Relaxed surfaces of Cs2HfO3 (Cmc21)

Miller indices refer to the conventional cell with roughly a = 13.0 Å, b = 7.4 Å, c = 6.3 Å. A slab's termination, or an adsorbate's site, needn't be the most stable one. Unless it was free, the lattice is the bulk crystal's, which may come from another functional.

A (100) slab (8 Cs, 4 Hf and 12 O atoms), relaxed in r2SCAN:
24
Lattice="6.3713 0 0 0 7.5102 0 0 0 27.0026" pbc="T T F"
Cs 2.902 2.393 8.169
Cs 6.088 5.118 8.169
O 6.313 2.384 8.822
O 3.127 5.126 8.822
O 4.233 0.336 10.11
O 1.047 7.174 10.11
Hf 6.064 1.143 10.247
Hf 2.878 6.368 10.247
O 6.218 2.058 11.917
O 3.032 5.452 11.917
Cs 2.955 2.498 12.294
Cs 6.141 5.013 12.294
Cs 6.141 1.257 14.709
Cs 2.955 6.253 14.709
O 3.032 1.697 15.086
O 6.218 5.813 15.086
Hf 2.878 2.613 16.756
Hf 6.064 4.898 16.756
O 1.047 3.419 16.893
O 4.233 4.091 16.893
O 3.127 1.371 18.18
O 6.313 6.139 18.18
Cs 6.088 1.363 18.833
Cs 2.902 6.148 18.833
